Relaxed structures: P21/m Ta2Se3(10-1) on Pca21 HfO2(100)

3 cells of Ta2Se3(10-1) on 4 of HfO2(100), with [101] along [010]; the film is strained by +1.2% and −1.7% in the plane and +0.3% along its normal. The learned potential PET-MAD placed the film on the substrate, for up to three pairs of terminations. DFT then relaxed up to 6 Å on each side of the interface, with the rest of the substrate held and the rest of the film rigid, and the same atoms of each slab alone.

The interface (56 Hf, 112 O, 36 Se and 24 Ta atoms), relaxed in r2SCAN+rVV10:
228
Lattice="10.0294 0 0 0 10.0742 0 0 0 43.2" pbc="T T F"
O 0.015 3.817 6.912
O 5.029 3.817 6.912
O 0.015 8.854 6.912
O 5.029 8.854 6.912
O 2.463 1.127 7.098
O 7.478 1.127 7.098
O 2.463 6.164 7.098
O 7.478 6.164 7.098
Hf 1.203 2.534 7.847
Hf 6.218 2.534 7.847
Hf 1.203 7.571 7.847
Hf 6.218 7.571 7.847
Hf 3.792 4.989 8.028
Hf 8.807 4.989 8.028
Hf 3.792 10.026 8.028
Hf 8.807 10.026 8.028
O 2.72 3.434 8.715
O 7.735 3.434 8.715
O 2.72 8.472 8.715
O 7.735 8.472 8.715
O 0.083 1.286 8.963
O 5.097 1.286 8.963
O 0.083 6.323 8.963
O 5.097 6.323 8.963
O 0.11 3.794 9.502
O 5.124 3.794 9.502
O 0.11 8.831 9.502
O 5.124 8.831 9.502
O 2.738 0.844 9.84
O 7.753 0.844 9.84
O 2.738 5.881 9.84
O 7.753 5.881 9.84
Hf 3.818 2.518 10.437
Hf 8.833 2.518 10.437
Hf 3.818 7.554 10.437
Hf 8.833 7.554 10.437
Hf 1.179 5.009 10.762
Hf 6.193 5.009 10.762
Hf 1.179 10.046 10.762
Hf 6.193 10.046 10.762
O 2.18 3.27 11.333
O 7.194 3.27 11.333
O 2.18 8.307 11.333
O 7.194 8.307 11.333
O 4.831 1.26 11.754
O 9.846 1.26 11.754
O 4.831 6.297 11.754
O 9.846 6.297 11.754
O 4.823 3.772 12.061
O 9.838 3.772 12.061
O 4.823 8.809 12.061
O 9.838 8.809 12.061
O 2.146 0.694 12.549
O 7.16 0.694 12.549
O 2.146 5.731 12.549
O 7.16 5.731 12.549
Hf 1.165 2.522 13.067
Hf 6.18 2.522 13.067
Hf 1.165 7.559 13.067
Hf 6.18 7.559 13.067
Hf 3.849 0.003 13.408
Hf 8.864 0.003 13.408
Hf 3.849 5.04 13.408
Hf 8.864 5.04 13.408
O 2.869 3.213 13.926
O 7.884 3.213 13.926
O 2.869 8.25 13.926
O 7.884 8.25 13.926
O 0.203 1.261 14.463
O 5.218 1.261 14.463
O 0.203 6.298 14.463
O 5.218 6.298 14.463
O 0.203 3.779 14.623
O 5.218 3.779 14.623
O 0.203 8.816 14.623
O 5.218 8.816 14.623
O 2.869 0.694 15.16
O 7.884 0.694 15.16
O 2.869 5.731 15.16
O 7.884 5.731 15.16
Hf 3.849 2.522 15.678
Hf 8.864 2.522 15.678
Hf 3.849 7.559 15.678
Hf 8.864 7.559 15.678
Hf 1.165 0.003 16.019
Hf 6.18 0.003 16.019
Hf 1.165 5.04 16.019
Hf 6.18 5.04 16.019
O 2.146 3.213 16.537
O 7.16 3.213 16.537
O 2.146 8.25 16.537
O 7.16 8.25 16.537
O 4.812 1.261 17.075
O 9.826 1.261 17.075
O 4.812 6.298 17.075
O 9.826 6.298 17.075
O 4.812 3.779 17.234
O 9.826 3.779 17.234
O 4.812 8.816 17.234
O 9.826 8.816 17.234
O 2.146 0.694 17.771
O 7.16 0.694 17.771
O 2.146 5.731 17.771
O 7.16 5.731 17.771
Hf 1.165 2.522 18.289
Hf 6.18 2.522 18.289
Hf 1.165 7.559 18.289
Hf 6.18 7.559 18.289
Hf 3.849 0.003 18.63
Hf 8.864 0.003 18.63
Hf 3.849 5.04 18.63
Hf 8.864 5.04 18.63
O 2.869 3.213 19.149
O 7.884 3.213 19.149
O 2.869 8.25 19.149
O 7.884 8.25 19.149
O 5.203 1.245 19.598
O 5.181 6.288 19.634
O 0.207 1.255 19.66
O 0.185 6.289 19.655
O 5.233 8.811 19.811
O 0.197 3.781 19.927
O 0.232 8.809 19.915
O 5.226 3.77 19.956
O 2.842 0.704 20.399
O 7.875 0.739 20.395
O 2.804 5.742 20.415
O 7.795 5.814 20.355
Hf 3.813 2.502 20.896
Hf 8.921 2.477 20.93
Hf 3.884 7.544 20.875
Hf 8.87 7.546 20.893
Hf 6.177 10.058 21.186
Hf 1.166 4.994 21.312
Hf 6.208 4.999 21.297
Hf 1.217 9.996 21.354
O 7.169 8.229 21.744
O 2.205 3.235 21.821
O 7.549 3.577 21.905
O 4.964 1.343 22.044
O 2.355 8.363 21.979
O 4.799 6.201 22.173
O 9.719 6.17 22.178
O 9.863 1.179 22.277
O 4.858 8.798 22.379
O 9.795 8.742 22.624
O 9.982 3.669 22.745
O 4.895 3.756 22.806
O 2.223 0.67 23.121
O 7.13 0.695 23.052
O 2.064 5.839 23.152
O 7.028 5.788 23.301
Hf 6.284 7.649 23.508
Hf 1.381 2.424 23.673
Hf 5.624 1.96 23.834
Hf 8.38 4.387 23.806
Hf 3.837 5.214 23.845
Hf 0.551 7.049 23.827
Hf 3.344 9.109 23.839
Hf 8.839 0.127 23.858
O 7.224 2.952 24.438
O 4.407 7.243 24.407
O 7.848 8.507 24.385
O 4.641 0.355 24.535
O 2.791 3.56 24.479
O 1.639 8.412 24.72
O 9.992 1.602 24.931
O 9.68 5.634 24.95
Se 4.89 2.153 26.745
Se 4.837 5.34 26.695
Se 8.002 0.333 26.857
Se 8.041 3.782 26.877
Se 7.996 7.124 26.899
Se 4.746 8.796 27
Se 1.845 0.386 27.222
Se 1.805 3.743 27.215
Se 1.854 7.08 27.297
Ta 9.931 2.037 27.497
Ta 9.936 5.441 27.569
Ta 9.984 8.761 27.671
Ta 6.704 2.172 28.5
Ta 6.7 5.435 28.477
Ta 6.731 8.649 28.512
Ta 4.138 0.647 28.635
Ta 4.144 3.735 28.65
Ta 4.187 6.888 28.614
Ta 0.908 3.752 29.641
Ta 0.926 0.395 29.663
Ta 0.931 7.092 29.716
Se 9.039 2.073 29.934
Se 9.037 5.424 29.978
Se 9.054 8.782 30.042
Se 6.083 0.393 30.224
Se 6.079 3.771 30.331
Se 6.047 7.065 30.334
Se 2.88 2.092 30.43
Se 2.896 5.406 30.438
Se 2.913 8.794 30.399
Se 0.748 0.396 32.748
Se 0.748 3.754 32.748
Se 0.748 7.112 32.748
Se 7.653 2.074 32.843
Se 7.653 5.432 32.843
Se 7.653 8.79 32.843
Se 4.709 0.395 33.076
Se 4.709 3.753 33.076
Se 4.709 7.111 33.076
Ta 2.763 2.073 33.38
Ta 2.763 5.431 33.38
Ta 2.763 8.789 33.38
Ta 9.551 2.074 34.519
Ta 9.551 5.432 34.519
Ta 9.551 8.79 34.519
Ta 7.041 0.393 34.646
Ta 7.041 3.752 34.646
Ta 7.041 7.11 34.646
Ta 3.786 0.4 35.412
Ta 3.786 3.758 35.412
Ta 3.786 7.116 35.412
Se 1.924 2.076 35.905
Se 1.924 5.434 35.905
Se 1.924 8.792 35.905
Se 5.67 2.076 36.227
Se 5.67 5.434 36.227
Se 5.67 8.792 36.227
Se 8.934 0.399 36.361
Se 8.934 3.757 36.361
Se 8.934 7.115 36.361

The strained slab of P21/m Ta2Se3(10-1) alone (36 Se and 24 Ta atoms), relaxed in r2SCAN+rVV10:
60
Lattice="10.0294 0 0 0 10.0742 0 0 0 23.04" pbc="T T F"
Se 4.781 2.118 6.641
Se 4.786 5.406 6.648
Se 7.991 3.757 6.749
Se 7.993 0.402 6.788
Se 7.991 7.122 6.803
Se 4.719 8.792 6.784
Se 1.709 0.419 7.19
Se 1.706 3.762 7.189
Se 1.703 7.099 7.188
Ta 9.846 2.091 7.675
Ta 9.838 5.428 7.675
Ta 9.856 8.799 7.68
Ta 6.623 2.104 8.401
Ta 6.622 5.39 8.414
Ta 6.649 8.832 8.424
Ta 4.135 0.549 8.53
Ta 4.118 6.961 8.539
Ta 4.119 3.762 8.574
Ta 0.87 0.403 9.698
Ta 0.857 3.758 9.69
Ta 0.865 7.118 9.697
Se 8.967 2.08 10.042
Se 8.964 5.437 10.041
Se 8.973 8.8 10.048
Se 6.022 0.418 10.222
Se 6.025 7.115 10.197
Se 6.031 3.752 10.254
Se 2.866 8.796 10.329
Se 2.875 2.085 10.361
Se 2.87 5.432 10.363
Se 0.718 0.402 12.712
Se 0.718 3.76 12.712
Se 0.718 7.118 12.712
Se 7.623 2.08 12.807
Se 7.623 5.438 12.807
Se 7.623 8.796 12.807
Se 4.679 0.401 13.04
Se 4.679 3.759 13.04
Se 4.679 7.117 13.04
Ta 2.732 2.079 13.344
Ta 2.732 5.437 13.344
Ta 2.732 8.795 13.344
Ta 9.52 2.08 14.483
Ta 9.52 5.438 14.483
Ta 9.52 8.796 14.483
Ta 7.011 0.399 14.61
Ta 7.011 3.757 14.61
Ta 7.011 7.116 14.61
Ta 3.756 0.406 15.376
Ta 3.756 3.764 15.376
Ta 3.756 7.122 15.376
Se 1.893 2.082 15.869
Se 1.893 5.44 15.869
Se 1.893 8.798 15.869
Se 5.64 2.082 16.191
Se 5.64 5.44 16.191
Se 5.64 8.798 16.191
Se 8.904 0.405 16.325
Se 8.904 3.763 16.325
Se 8.904 7.121 16.325
